Relaxed structures from a DFT study of Ti on Si's site at the Si core of the basal 30° Shockley partial in SiC (P63mc)

They can include metastable forms and reference structures, such as a clean host or a free molecule. Learned potentials proposed many of the starting structures, and made any amorphous part.

The defect in the dipole's cell (C448Si447Ti), relaxed in r2SCAN:
896
Lattice="19.1785 -20.1684 -0.681 18.2296 20.1684 0.7312 0 0 12.3107" pbc="T T T"
C 20.702 -0.312 0.021
Si 11.868 0.265 0.049
Si 17.143 0.311 0.037
Si 20.813 -2.201 0.141
C 15.393 -0.33 0.091
C 17.273 -17.957 0.186
Si 20.837 -17.333 0.191
C 20.888 -15.442 0.246
C 20.895 -5.355 0.247
Si 19.103 -4.73 0.233
C 19.048 -2.835 0.164
C 24.416 -2.825 0.198
Si 15.49 -2.219 0.197
Si 26.191 -2.158 0.218
C 15.554 -15.435 0.281
Si 19.115 -14.809 0.256
C 19.142 -12.914 0.288
C 24.502 -12.927 0.313
Si 15.586 -12.288 0.323
Si 20.926 -12.29 0.29
C 15.593 -10.403 0.324
C 20.932 -10.399 0.303
Si 17.369 -9.772 0.302
Si 22.713 -9.764 0.324
C 17.362 -7.879 0.286
C 22.705 -7.864 0.32
Si 15.582 -7.261 0.3
Si 20.917 -7.246 0.286
C 15.561 -5.376 0.274
Si 13.781 -4.756 0.313
Si 24.464 -4.71 0.285
C 13.741 -2.863 0.278
Si 10.249 -2.318 0.338
C 13.807 -12.903 0.363
C 10.257 -10.389 0.428
C 26.288 -10.405 0.384
Si 12.037 -9.774 0.376
C 12.033 -7.892 0.357
Si 10.253 -7.285 0.418
Si 26.284 -7.214 0.393
C 10.249 -5.413 0.422
C 26.278 -5.302 0.361
Si 28.071 -9.77 0.45
C 28.066 -7.858 0.476
Si 8.479 -4.784 0.496
Si 29.895 -4.706 0.545
C 8.486 -2.906 0.535
C 31.674 -5.353 0.594
C 29.942 -2.815 0.608
Si 4.999 -2.221 0.648
Si 8.667 0.248 0.591
C 3.221 -2.845 0.663
Si 31.755 -2.193 0.685
C 5.075 -0.327 0.747
C 31.891 -0.298 0.832
Si 3.327 0.312 0.774
Si 35.426 0.32 0.832
Si 30.15 0.339 0.895
C 3.427 2.203 0.87
Si 7.051 2.787 0.936
C 8.848 2.115 0.989
C 30.203 2.241 1.014
Si 33.743 2.845 0.955
C 7.09 4.685 0.995
Si 5.304 5.338 0.962
Si 7.112 7.859 1.04
Si 28.477 2.965 1.146
Si 10.698 5.296 1.122
Si 32.019 5.375 1.066
C 10.69 7.211 1.124
C 28.492 4.829 1.167
Si 26.71 5.424 1.245
C 26.709 7.301 1.235
Si 12.472 7.852 1.206
Si 28.489 7.906 1.174
C 12.464 9.753 1.216
Si 24.926 10.4 1.229
C 24.929 12.281 1.224
Si 12.473 12.921 1.246
C 24.991 2.259 1.325
C 12.497 4.683 1.26
C 23.178 4.757 1.329
Si 16.076 5.35 1.33
Si 21.401 5.375 1.348
C 16.052 7.246 1.285
C 21.382 7.266 1.313
Si 17.827 7.876 1.306
Si 23.152 7.9 1.288
C 17.818 9.765 1.293
C 23.149 9.779 1.268
Si 14.249 10.389 1.261
Si 19.596 10.399 1.293
C 14.254 12.289 1.28
C 19.604 12.293 1.299
Si 17.828 12.915 1.307
Si 23.159 12.909 1.27
C 17.853 14.804 1.337
C 23.174 14.792 1.3
Si 16.082 15.438 1.336
Si 21.411 15.431 1.335
C 14.34 2.189 1.426
C 19.704 2.216 1.436
Si 12.524 2.786 1.356
Si 17.916 2.837 1.433
Si 23.218 2.868 1.383
C 17.864 4.726 1.363
C 16.134 17.333 1.395
Si 17.924 17.963 1.413
Si 19.802 0.32 1.546
Si 25.062 0.353 1.471
C 18.007 19.859 1.491
C 18.056 -0.322 1.582
C 23.324 -0.296 1.554
Si 14.451 0.298 1.604
C 19.933 -17.959 1.716
Si 18.169 -17.329 1.733
C 16.392 -2.847 1.736
C 21.723 -2.825 1.704
Si 18.147 -2.211 1.691
Si 23.493 -2.182 1.701
C 12.662 -0.352 1.696
C 18.217 -15.439 1.789
Si 16.448 -14.805 1.819
Si 21.794 -14.815 1.794
C 21.819 -12.916 1.827
Si 18.253 -12.29 1.832
Si 23.607 -12.295 1.85
C 18.26 -10.402 1.839
Si 20.039 -9.769 1.839
C 14.694 -7.88 1.848
C 20.03 -7.873 1.827
Si 18.247 -7.253 1.818
C 18.224 -5.365 1.784
C 23.577 -5.342 1.827
Si 16.44 -4.739 1.795
Si 21.779 -4.72 1.781
C 27.196 -2.728 1.827
Si 12.827 -2.234 1.809
C 16.472 -12.913 1.852
Si 12.925 -12.274 1.913
C 12.928 -10.397 1.906
C 23.609 -10.397 1.869
Si 14.703 -9.771 1.866
Si 25.393 -9.762 1.914
C 25.387 -7.85 1.922
Si 12.913 -7.266 1.884
Si 23.595 -7.235 1.865
C 12.894 -5.379 1.868
Si 11.113 -4.758 1.944
Si 27.186 -4.66 1.909
Si 9.364 -9.773 1.975
C 9.362 -7.898 1.962
Si 7.589 -7.276 2.022
Si 28.964 -7.227 2.034
C 7.598 -5.4 2.045
C 11.066 -2.832 1.951
C 28.972 -5.323 2.051
Si 5.839 -4.75 2.104
Si 7.665 -2.259 2.116
Si 29.041 -2.161 2.137
Si 32.582 -4.723 2.156
C 5.877 -2.856 2.162
C 32.634 -2.826 2.223
Si 2.349 -2.209 2.213
C 7.827 -0.367 2.195
Si 34.434 -2.202 2.262
C 2.422 -0.314 2.29
Si 0.67 0.319 2.312
Si 6.027 0.287 2.275
Si 27.593 0.552 2.307
C 29.248 -0.288 2.429
C 34.525 -0.306 2.36
Si 32.767 0.329 2.394
C 6.126 2.175 2.443
Si 4.345 2.82 2.427
C 32.847 2.219 2.489
C 4.395 4.713 2.485
Si 9.781 2.727 2.619
Si 31.093 2.86 2.559
C 9.791 4.645 2.625
C 31.126 4.75 2.611
Si 8.001 5.309 2.558
C 8.008 7.221 2.584
C 27.612 2.368 2.709
Si 29.371 5.419 2.695
C 29.378 7.297 2.705
Si 9.792 7.849 2.652
C 9.787 9.754 2.679
Si 11.569 10.391 2.745
Si 25.847 2.921 2.834
C 25.825 4.794 2.804
Si 13.395 5.329 2.801
C 13.375 7.23 2.761
C 24.042 7.284 2.824
Si 15.154 7.866 2.812
Si 20.492 7.885 2.849
Si 25.817 7.905 2.78
C 15.144 9.759 2.807
C 20.485 9.771 2.831
C 25.815 9.779 2.76
Si 16.925 10.394 2.829
Si 22.262 10.404 2.811
C 11.569 12.299 2.771
C 16.932 12.291 2.841
C 22.268 12.291 2.812
Si 15.153 12.915 2.829
Si 20.495 12.915 2.839
C 11.607 2.135 2.898
C 22.351 2.231 2.942
C 15.19 4.713 2.87
C 20.525 4.737 2.899
Si 18.744 5.361 2.894
Si 24.052 5.399 2.85
C 18.72 7.256 2.853
C 15.179 14.807 2.859
C 20.517 14.802 2.868
Si 18.75 15.436 2.885
C 18.797 17.329 2.942
C 26.037 -0.251 3.023
C 17.036 2.206 2.981
Si 15.238 2.824 2.954
Si 20.573 2.849 2.961
C 15.402 -0.334 3.136
C 20.69 -0.312 3.107
Si 17.148 0.31 3.095
Si 22.434 0.335 3.065
C 19.046 -2.835 3.245
Si 20.809 -2.199 3.222
C 17.272 -17.956 3.262
Si 20.839 -17.333 3.266
C 20.89 -15.442 3.323
Si 19.116 -14.809 3.333
C 15.562 -5.376 3.348
C 20.893 -5.355 3.327
Si 19.102 -4.73 3.312
C 13.742 -2.867 3.335
C 24.441 -2.791 3.272
Si 15.49 -2.223 3.262
Si 26.228 -2.118 3.294
Si 11.792 0.255 3.297
C 15.555 -15.433 3.357
C 13.808 -12.903 3.439
C 19.142 -12.914 3.366
C 24.5 -12.924 3.391
Si 15.586 -12.288 3.398
Si 20.926 -12.29 3.367
C 15.593 -10.403 3.399
C 20.932 -10.399 3.38
Si 17.369 -9.772 3.379
Si 22.713 -9.765 3.402
C 12.033 -7.892 3.434
C 17.362 -7.879 3.362
C 22.704 -7.865 3.399
Si 15.582 -7.261 3.377
Si 20.917 -7.246 3.365
C 26.279 -5.303 3.439
Si 13.782 -4.758 3.386
Si 24.475 -4.693 3.361
C 10.256 -10.388 3.506
C 26.287 -10.405 3.462
Si 12.037 -9.774 3.451
Si 28.07 -9.77 3.528
Si 10.253 -7.286 3.486
Si 26.284 -7.214 3.471
C 10.248 -5.416 3.492
C 28.066 -7.858 3.554
Si 8.476 -4.79 3.584
Si 29.891 -4.7 3.623
C 8.474 -2.917 3.646
Si 10.229 -2.316 3.598
C 31.671 -5.351 3.671
C 3.222 -2.844 3.734
C 29.931 -2.8 3.687
Si 5.001 -2.221 3.717
Si 31.746 -2.187 3.766
C 5.085 -0.327 3.79
Si 3.332 0.312 3.831
Si 8.594 0.262 3.841
C 31.851 -0.292 3.919
Si 35.427 0.321 3.908
C 3.43 2.202 3.945
Si 30.088 0.354 3.989
Si 7.037 2.803 4.021
Si 33.742 2.847 4.031
Si 5.3 5.343 4.041
C 8.812 2.138 4.085
C 30.202 2.24 4.102
C 7.082 4.695 4.074
Si 32.02 5.375 4.142
Si 7.111 7.859 4.118
C 10.218 -0.507 4.16
Si 28.471 2.925 4.231
C 28.485 4.802 4.245
Si 10.7 5.296 4.196
C 10.69 7.211 4.2
C 12.503 4.688 4.331
Si 26.712 5.416 4.323
C 26.71 7.296 4.312
Si 12.473 7.852 4.283
Si 28.487 7.908 4.251
C 12.464 9.752 4.293
C 23.149 9.778 4.345
Si 14.248 10.389 4.339
Si 24.926 10.401 4.306
C 24.929 12.282 4.3
Si 12.471 12.922 4.324
Si 23.159 12.91 4.345
C 24.995 2.262 4.401
Si 12.537 2.796 4.427
C 17.863 4.725 4.441
C 23.181 4.755 4.406
Si 16.075 5.348 4.409
Si 21.403 5.374 4.425
C 16.051 7.245 4.363
C 21.383 7.266 4.39
Si 17.827 7.876 4.384
Si 23.153 7.898 4.365
C 17.817 9.765 4.371
Si 19.596 10.399 4.371
C 14.253 12.291 4.358
C 19.604 12.292 4.377
Si 17.828 12.915 4.385
C 17.854 14.804 4.415
C 23.175 14.793 4.373
Si 16.082 15.437 4.413
Si 21.411 15.431 4.41
Si 25.105 0.369 4.522
C 14.356 2.191 4.498
C 19.701 2.216 4.516
Si 17.913 2.835 4.512
Si 23.221 2.867 4.457
C 16.136 17.332 4.472
Si 17.925 17.963 4.49
C 23.356 -0.289 4.606
Si 19.792 0.32 4.626
C 18.007 19.859 4.569
C 18.037 -0.32 4.664
Si 14.536 0.297 4.666
C 19.937 -17.96 4.792
Si 18.171 -17.329 4.809
C 16.381 -2.843 4.815
C 21.73 -2.821 4.778
Si 18.14 -2.209 4.77
Si 23.501 -2.175 4.772
C 12.847 -0.367 4.753
C 18.218 -15.439 4.866
Si 16.449 -14.804 4.896
Si 21.79 -14.811 4.873
C 16.472 -12.911 4.929
C 21.818 -12.914 4.905
Si 18.253 -12.289 4.91
Si 23.606 -12.295 4.928
C 18.26 -10.401 4.917
C 23.61 -10.398 4.948
Si 14.708 -9.776 4.944
Si 20.038 -9.768 4.916
C 14.705 -7.893 4.925
C 20.029 -7.872 4.905
Si 18.245 -7.253 4.896
Si 23.596 -7.232 4.94
C 12.927 -5.418 4.946
C 18.221 -5.364 4.862
C 23.58 -5.336 4.9
Si 16.435 -4.738 4.874
Si 21.782 -4.717 4.857
C 27.194 -2.732 4.905
Si 12.873 -2.261 4.883
Si 12.925 -12.273 4.989
C 12.929 -10.395 4.983
Si 25.393 -9.761 4.992
C 9.365 -7.889 5.041
C 25.387 -7.849 5
Si 12.93 -7.286 4.961
Si 11.154 -4.837 5.019
Si 27.186 -4.659 4.986
C 11.167 -3.008 5.021
Si 9.365 -9.769 5.053
Si 7.588 -7.277 5.101
Si 28.964 -7.227 5.111
C 7.59 -5.405 5.125
C 28.972 -5.322 5.128
Si 5.829 -4.756 5.183
Si 32.583 -4.724 5.232
C 5.844 -2.869 5.241
Si 7.602 -2.251 5.198
Si 29.02 -2.148 5.219
C 32.638 -2.828 5.294
Si 2.357 -2.209 5.29
Si 34.436 -2.201 5.335
C 7.615 -0.358 5.295
C 2.442 -0.314 5.365
C 34.529 -0.306 5.43
Si 0.681 0.318 5.387
Si 5.93 0.303 5.367
C 29.157 -0.262 5.509
Si 32.774 0.331 5.456
C 6.102 2.188 5.523
Si 4.335 2.832 5.507
C 32.851 2.221 5.563
Si 31.098 2.864 5.631
C 4.389 4.72 5.563
Si 8.003 5.31 5.635
Si 9.8 2.74 5.687
C 9.797 4.652 5.702
C 31.129 4.753 5.686
C 8.008 7.221 5.662
Si 9.793 7.848 5.73
C 27.59 2.37 5.785
Si 29.373 5.422 5.761
C 13.374 7.228 5.839
C 29.379 7.298 5.777
C 9.787 9.754 5.757
C 25.816 9.78 5.837
Si 11.569 10.391 5.823
C 11.569 12.299 5.848
C 10.244 -0.515 5.9
Si 25.836 2.93 5.908
C 25.822 4.799 5.883
Si 13.393 5.325 5.882
Si 24.051 5.401 5.928
C 18.721 7.255 5.93
C 24.042 7.285 5.902
Si 15.153 7.865 5.889
Si 20.494 7.885 5.926
Si 25.818 7.905 5.856
C 15.143 9.758 5.884
C 20.486 9.771 5.909
Si 16.925 10.394 5.907
Si 22.262 10.403 5.888
C 16.932 12.29 5.919
C 22.269 12.292 5.889
Si 15.153 12.914 5.906
Si 20.496 12.915 5.916
C 15.179 14.806 5.936
C 20.519 14.802 5.946
C 11.638 2.154 5.957
C 22.358 2.23 6.019
Si 15.234 2.823 6.035
Si 20.577 2.847 6.038
C 15.188 4.713 5.951
C 20.527 4.736 5.976
Si 18.745 5.361 5.971
Si 18.752 15.436 5.962
C 18.801 17.33 6.018
C 25.946 -0.285 6.071
Si 22.455 0.336 6.129
Si 27.589 0.552 6.148
C 17.033 2.206 6.063
C 15.393 -0.33 6.247
C 20.705 -0.311 6.178
Si 11.868 0.265 6.204
Si 17.142 0.311 6.193
C 17.275 -17.956 6.338
Si 20.837 -17.333 6.346
C 19.049 -2.834 6.32
Si 20.815 -2.2 6.297
C 15.556 -15.432 6.434
C 20.889 -15.442 6.401
Si 19.115 -14.809 6.411
C 19.142 -12.913 6.444
Si 20.926 -12.29 6.445
C 17.361 -7.879 6.441
Si 20.917 -7.245 6.442
C 15.561 -5.375 6.429
C 20.895 -5.354 6.403
Si 19.103 -4.729 6.389
Si 24.471 -4.697 6.439
C 13.741 -2.863 6.433
C 24.43 -2.801 6.35
Si 15.489 -2.219 6.352
Si 26.207 -2.139 6.363
C 13.808 -12.901 6.516
C 24.502 -12.927 6.468
Si 15.587 -12.287 6.477
C 15.593 -10.403 6.48
C 20.932 -10.399 6.458
C 26.287 -10.404 6.54
Si 12.037 -9.773 6.531
Si 17.369 -9.772 6.457
Si 22.714 -9.763 6.48
C 12.033 -7.891 6.512
C 22.705 -7.862 6.475
Si 15.582 -7.26 6.455
Si 26.284 -7.213 6.549
C 26.279 -5.3 6.518
Si 13.781 -4.756 6.468
Si 10.249 -2.318 6.493
C 10.257 -10.388 6.582
Si 28.07 -9.77 6.605
C 28.066 -7.858 6.631
Si 10.253 -7.285 6.573
C 10.249 -5.413 6.577
C 31.674 -5.352 6.748
Si 8.479 -4.784 6.651
Si 29.896 -4.701 6.695
C 8.486 -2.906 6.69
Si 8.667 0.248 6.747
C 3.221 -2.845 6.818
C 29.942 -2.803 6.751
Si 4.999 -2.221 6.804
Si 31.758 -2.192 6.837
C 5.075 -0.327 6.902
Si 3.327 0.312 6.929
C 31.888 -0.297 6.978
Si 35.431 0.321 6.98
C 3.427 2.202 7.026
Si 30.151 0.345 7.052
C 8.848 2.115 7.144
Si 7.051 2.787 7.092
Si 33.746 2.848 7.105
Si 5.304 5.338 7.118
C 30.207 2.244 7.173
C 7.09 4.685 7.15
Si 32.022 5.377 7.218
Si 7.112 7.86 7.195
Si 28.485 2.975 7.296
C 28.493 4.83 7.317
Si 10.698 5.296 7.277
C 10.69 7.211 7.279
Si 28.489 7.908 7.327
C 12.497 4.683 7.415
Si 26.712 5.422 7.4
C 16.052 7.246 7.44
C 26.709 7.299 7.39
Si 12.472 7.852 7.361
Si 23.154 7.898 7.443
C 12.464 9.753 7.371
C 17.818 9.765 7.448
C 23.149 9.777 7.423
Si 14.248 10.389 7.417
Si 19.596 10.399 7.448
Si 24.926 10.4 7.384
C 14.253 12.29 7.436
C 24.929 12.281 7.379
Si 12.473 12.922 7.401
Si 23.159 12.909 7.425
C 24.998 2.254 7.483
Si 12.524 2.786 7.511
Si 23.222 2.866 7.537
C 17.864 4.726 7.518
C 23.182 4.754 7.484
Si 16.076 5.35 7.485
Si 21.403 5.373 7.503
C 21.384 7.265 7.468
Si 17.827 7.876 7.461
C 19.604 12.292 7.454
Si 17.828 12.915 7.462
C 17.854 14.804 7.492
C 23.174 14.792 7.455
Si 16.083 15.437 7.489
Si 21.411 15.431 7.49
C 16.136 17.333 7.547
Si 25.076 0.357 7.613
C 14.34 2.19 7.581
C 19.704 2.216 7.591
Si 17.916 2.837 7.588
Si 17.926 17.963 7.566
C 18.01 19.859 7.642
C 18.056 -0.322 7.737
C 23.345 -0.297 7.7
Si 19.803 0.321 7.699
Si 18.148 -2.21 7.847
Si 14.451 0.298 7.76
C 19.933 -17.959 7.87
Si 18.17 -17.329 7.888
C 18.217 -15.439 7.944
Si 21.793 -14.815 7.95
C 18.224 -5.365 7.939
Si 21.78 -4.719 7.936
C 16.392 -2.846 7.891
C 21.728 -2.822 7.858
Si 23.5 -2.183 7.856
C 12.662 -0.352 7.852
Si 16.449 -14.805 7.974
C 16.472 -12.912 8.007
C 21.819 -12.917 7.982
Si 18.253 -12.29 7.988
Si 23.607 -12.295 8.005
C 18.26 -10.402 7.995
C 23.61 -10.397 8.024
Si 14.704 -9.77 8.022
Si 20.039 -9.768 7.994
C 14.695 -7.88 8.003
C 20.03 -7.873 7.982
Si 12.913 -7.266 8.039
Si 18.247 -7.253 7.974
Si 23.596 -7.232 8.019
C 12.894 -5.379 8.024
C 23.58 -5.335 7.98
Si 16.44 -4.739 7.95
C 27.208 -2.72 7.979
Si 12.827 -2.234 7.965
Si 12.927 -12.271 8.067
C 12.929 -10.395 8.061
Si 9.364 -9.773 8.13
Si 25.393 -9.761 8.07
C 9.362 -7.898 8.118
C 25.387 -7.849 8.077
Si 11.113 -4.758 8.1
Si 27.191 -4.656 8.062
C 11.066 -2.832 8.107
Si 7.589 -7.276 8.178
Si 28.965 -7.227 8.187
C 7.598 -5.4 8.2
C 28.975 -5.323 8.202
Si 5.839 -4.75 8.26
Si 32.584 -4.725 8.31
C 5.876 -2.856 8.317
Si 7.665 -2.259 8.272
Si 29.059 -2.164 8.294
C 7.827 -0.367 8.35
C 32.64 -2.828 8.372
Si 2.349 -2.209 8.368
Si 34.439 -2.201 8.412
C 2.422 -0.314 8.445
Si 6.026 0.287 8.431
C 34.541 -0.306 8.505
Si 0.67 0.318 8.466
Si 32.79 0.332 8.534
Si 27.652 0.552 8.515
C 29.294 -0.296 8.598
C 6.126 2.174 8.598
C 32.856 2.222 8.638
Si 4.345 2.82 8.582
C 4.395 4.713 8.64
Si 31.105 2.867 8.709
Si 8.001 5.309 8.714
C 8.008 7.221 8.739
Si 9.781 2.727 8.775
C 9.791 4.645 8.78
C 31.131 4.755 8.762
Si 29.378 5.431 8.842
Si 9.792 7.849 8.808
C 9.787 9.754 8.834
C 27.626 2.375 8.862
C 13.375 7.23 8.916
C 29.38 7.304 8.855
Si 25.818 7.906 8.935
C 25.815 9.779 8.915
Si 11.569 10.391 8.9
C 11.57 12.299 8.926
Si 25.854 2.92 8.989
C 15.19 4.713 9.025
C 25.829 4.792 8.96
Si 13.395 5.329 8.956
Si 18.744 5.361 9.049
Si 24.054 5.398 9.006
C 18.72 7.255 9.007
C 24.043 7.283 8.98
Si 15.154 7.865 8.967
Si 20.493 7.885 9.004
C 15.144 9.758 8.962
C 20.485 9.771 8.986
Si 16.925 10.394 8.984
Si 22.262 10.404 8.966
C 16.933 12.29 8.996
C 22.268 12.291 8.966
Si 15.154 12.914 8.984
Si 20.495 12.915 8.994
C 15.181 14.806 9.013
C 20.517 14.802 9.024
Si 18.75 15.436 9.04
C 11.607 2.135 9.053
C 17.036 2.206 9.136
C 22.353 2.23 9.095
Si 15.238 2.824 9.109
Si 20.573 2.848 9.115
C 20.525 4.737 9.054
C 18.797 17.33 9.096
C 26.065 -0.243 9.182
Si 22.438 0.336 9.213
C 15.402 -0.334 9.291
C 20.695 -0.312 9.258
Si 17.148 0.31 9.25
C 17.274 -17.957 9.418
Si 20.838 -17.333 9.422
C 19.047 -2.834 9.4
C 24.449 -2.787 9.428
Si 15.49 -2.223 9.417
Si 20.811 -2.2 9.376
Si 26.24 -2.123 9.449
C 15.555 -15.434 9.513
C 20.889 -15.443 9.478
Si 19.115 -14.81 9.488
C 19.142 -12.914 9.521
C 24.5 -12.924 9.546
Si 20.926 -12.291 9.523
C 20.932 -10.399 9.535
Si 17.369 -9.772 9.534
C 17.362 -7.879 9.517
Si 15.583 -7.261 9.533
Si 20.917 -7.246 9.52
C 15.562 -5.376 9.504
C 20.894 -5.355 9.481
Si 13.782 -4.758 9.541
Si 19.102 -4.73 9.467
Si 24.478 -4.692 9.517
C 13.742 -2.867 9.49
Si 11.791 0.255 9.452
C 13.808 -12.902 9.595
Si 15.586 -12.287 9.554
C 15.593 -10.403 9.554
C 26.288 -10.405 9.617
Si 12.037 -9.773 9.607
Si 22.713 -9.765 9.557
C 12.033 -7.892 9.589
C 22.704 -7.865 9.552
Si 10.253 -7.286 9.641
Si 26.285 -7.213 9.626
C 10.248 -5.416 9.648
C 26.283 -5.299 9.594
C 10.257 -10.387 9.661
Si 28.071 -9.769 9.683
C 28.067 -7.857 9.708
Si 8.476 -4.79 9.74
C 31.677 -5.356 9.826
Si 29.899 -4.711 9.773
C 8.474 -2.917 9.801
C 29.95 -2.823 9.83
Si 10.229 -2.316 9.754
C 3.221 -2.844 9.89
Si 5 -2.221 9.873
Si 31.762 -2.189 9.916
C 5.084 -0.327 9.945
Si 3.331 0.312 9.986
Si 8.594 0.262 9.996
C 31.913 -0.294 10.054
Si 30.168 0.343 10.127
Si 35.43 0.32 10.063
C 3.429 2.202 10.1
C 8.812 2.138 10.24
C 30.223 2.243 10.249
Si 7.037 2.803 10.177
Si 33.745 2.846 10.186
C 7.082 4.695 10.229
Si 5.3 5.343 10.196
C 10.218 -0.507 10.316
Si 32.021 5.376 10.298
Si 7.111 7.859 10.273
Si 28.498 2.956 10.369
C 28.498 4.825 10.388
Si 10.7 5.296 10.352
C 10.69 7.211 10.355
Si 12.473 7.852 10.439
Si 28.489 7.909 10.406
C 12.465 9.752 10.449
C 12.503 4.688 10.486
Si 26.714 5.421 10.478
C 16.051 7.245 10.518
C 21.382 7.267 10.545
C 26.71 7.299 10.467
Si 17.827 7.876 10.539
Si 23.152 7.9 10.519
C 17.818 9.765 10.526
C 23.149 9.779 10.499
Si 14.249 10.388 10.494
Si 19.596 10.399 10.526
Si 24.926 10.401 10.461
C 14.255 12.289 10.513
C 19.604 12.292 10.532
C 24.929 12.283 10.455
Si 12.474 12.919 10.479
Si 17.828 12.915 10.54
Si 23.159 12.91 10.501
C 23.175 14.793 10.528
C 24.993 2.266 10.556
Si 12.537 2.796 10.583
Si 23.216 2.87 10.612
C 17.863 4.725 10.596
C 23.179 4.757 10.561
Si 16.075 5.348 10.564
Si 21.402 5.375 10.58
C 17.854 14.804 10.57
Si 16.082 15.437 10.568
Si 21.411 15.431 10.566
C 16.135 17.333 10.627
Si 17.925 17.963 10.646
Si 25.083 0.37 10.678
C 14.357 2.191 10.653
C 19.701 2.215 10.67
Si 17.913 2.835 10.666
C 18.009 19.858 10.725
C 18.039 -0.32 10.817
C 23.347 -0.294 10.757
Si 14.536 0.297 10.822
Si 19.794 0.32 10.779
C 19.936 -17.961 10.949
C 21.729 -2.823 10.932
Si 18.141 -2.209 10.925
Si 23.502 -2.183 10.931
C 12.847 -0.367 10.908
Si 18.17 -17.33 10.967
C 18.217 -15.44 11.022
Si 21.79 -14.812 11.028
C 18.221 -5.364 11.017
Si 16.435 -4.738 11.029
Si 21.781 -4.72 11.012
C 16.381 -2.843 10.97
Si 12.873 -2.261 11.038
Si 16.448 -14.805 11.053
C 16.471 -12.912 11.085
C 21.818 -12.914 11.06
Si 12.926 -12.273 11.145
Si 18.252 -12.29 11.066
Si 23.606 -12.295 11.083
C 12.929 -10.395 11.139
C 18.259 -10.402 11.072
C 23.61 -10.397 11.103
Si 14.708 -9.776 11.099
Si 20.038 -9.769 11.072
Si 25.394 -9.761 11.147
C 14.706 -7.893 11.081
C 20.029 -7.873 11.06
Si 12.93 -7.286 11.117
Si 18.245 -7.253 11.051
Si 23.596 -7.235 11.093
C 12.927 -5.418 11.101
C 23.579 -5.341 11.051
Si 27.19 -4.659 11.142
C 27.204 -2.723 11.065
Si 9.366 -9.77 11.209
C 9.365 -7.89 11.196
C 25.388 -7.849 11.154
Si 11.154 -4.837 11.174
C 11.167 -3.008 11.176
Si 7.588 -7.277 11.257
Si 28.965 -7.228 11.266
C 7.59 -5.405 11.281
C 28.975 -5.324 11.283
Si 5.829 -4.756 11.338
Si 32.583 -4.725 11.388
C 5.844 -2.869 11.397
Si 7.602 -2.251 11.354
Si 2.356 -2.209 11.446
Si 29.066 -2.168 11.362
C 32.638 -2.829 11.453
Si 34.437 -2.202 11.493
C 7.615 -0.358 11.45
C 2.441 -0.314 11.522
Si 0.678 0.317 11.544
Si 5.929 0.303 11.522
C 29.332 -0.333 11.611
C 34.537 -0.308 11.59
Si 32.786 0.328 11.615
C 6.102 2.188 11.678
C 32.854 2.22 11.721
Si 4.334 2.831 11.662
C 4.389 4.72 11.719
Si 9.8 2.74 11.842
Si 31.103 2.864 11.787
C 31.129 4.752 11.843
Si 8.003 5.31 11.79
C 8.008 7.221 11.817
C 27.594 2.479 11.919
C 9.797 4.652 11.857
Si 29.374 5.424 11.92
C 29.379 7.3 11.934
Si 9.793 7.848 11.885
C 9.787 9.754 11.912
Ti 27.582 0.524 12.027
C 25.811 4.815 12.038
Si 13.393 5.325 12.037
C 13.374 7.228 11.995
Si 15.153 7.865 12.045
Si 25.817 7.907 12.012
C 15.144 9.758 12.04
C 25.816 9.781 11.993
Si 11.569 10.391 11.978
Si 22.262 10.404 12.044
C 11.57 12.298 12.004
C 22.269 12.293 12.044
C 10.244 -0.515 12.055
C 11.638 2.154 12.113
Si 25.826 2.948 12.066
C 15.189 4.713 12.106
C 20.526 4.737 12.131
Si 18.744 5.361 12.126
Si 24.044 5.41 12.084
C 18.72 7.256 12.085
C 24.038 7.292 12.057
Si 20.493 7.886 12.082
C 20.486 9.772 12.064
Si 16.925 10.394 12.062
C 16.932 12.29 12.074
Si 15.153 12.914 12.062
Si 20.496 12.916 12.072
C 15.18 14.806 12.092
C 20.519 14.803 12.101
Si 18.751 15.436 12.118
C 17.034 2.206 12.218
C 22.356 2.23 12.173
Si 15.235 2.823 12.19
Si 20.575 2.848 12.193
C 18.8 17.331 12.175
C 25.841 -0.338 12.269
Si 22.45 0.335 12.292
